Relaxed crystal structures

FePtGe2 (P21/m), relaxed in r2SCAN:
{"group": "P2_1/m", "cell": {"a": 5.551, "b": 3.51, "c": 6.179, "beta": 89.77}, "sites": [["Fe", "2e", 0.0044, 0.25, 0.1928], ["Pt", "2e", 0.5028, 0.25, 0.2958], ["Ge", "2e", 0.1743, 0.25, 0.5769], ["Ge", "2e", 0.7074, 0.25, 0.9217]]}

FePtGe2 (Pmn21), relaxed in r2SCAN:
{"group": "Pmn2_1", "cell": {"a": 3.619, "b": 5.554, "c": 6.136}, "sites": [["Fe", "2a", 0, 0.7576, 0.195], ["Pt", "2a", 0, 0.2577, 0.3114], ["Ge", "2a", 0, 0.9343, 0.5843], ["Ge", "2a", 0, 0.4339, 0.92]]}

FeIrGeAs (P21/m), relaxed in r2SCAN:
{"group": "P2_1/m", "cell": {"a": 5.525, "b": 3.547, "c": 6.062, "beta": 90.73}, "sites": [["Fe", "2e", 0.0054, 0.25, 0.1894], ["Ir", "2e", 0.5011, 0.25, 0.2966], ["Ge", "2e", 0.1844, 0.25, 0.5799], ["As", "2e", 0.7028, 0.25, 0.9173]]}

FePtGe2 (C2/m), relaxed in r2SCAN:
{"group": "C2/m", "cell": {"a": 12.525, "b": 3.86, "c": 5.125, "beta": 96.7}, "sites": [["Fe", "2a", 0, 0, 0], ["Fe", "2c", 0, 0, 0.5], ["Pt", "4i", 0.1989, 0, 0.2984], ["Ge", "4i", 0.1768, 0, 0.8009], ["Ge", "4i", 0.4465, 0, 0.7343]]}

Fe3OsN4 (I-42m), relaxed in r2SCAN:
{"group": "I-42m", "cell": {"a": 4.517, "c": 8.983}, "sites": [["Os", "2a", 0, 0, 0], ["Fe", "2b", 0, 0, 0.5], ["Fe", "4d", 0, 0.5, 0.25], ["N", "8i", 0.2418, 0.2418, 0.1221]]}

NiFe2WN4 (I-42m), relaxed in r2SCAN:
{"group": "I-42m", "cell": {"a": 4.465, "c": 9.024}, "sites": [["W", "2a", 0, 0, 0], ["Ni", "2b", 0, 0, 0.5], ["Fe", "4d", 0, 0.5, 0.25], ["N", "8i", 0.2421, 0.2421, 0.1243]]}

CoFe2ReN4 (I-42m), relaxed in r2SCAN:
{"group": "I-42m", "cell": {"a": 4.562, "c": 8.892}, "sites": [["Re", "2a", 0, 0, 0], ["Co", "2b", 0, 0, 0.5], ["Fe", "4d", 0, 0.5, 0.25], ["N", "8i", 0.2387, 0.2387, 0.1192]]}

Fe2IrH (P-3m1), relaxed in r2SCAN:
{"group": "P-3m1", "cell": {"a": 2.678, "c": 6.528}, "sites": [["Ir", "1a", 0, 0, 0], ["Fe", "2d", "1/3", "2/3", 0.325], ["H", "1b", 0, 0, 0.5]]}
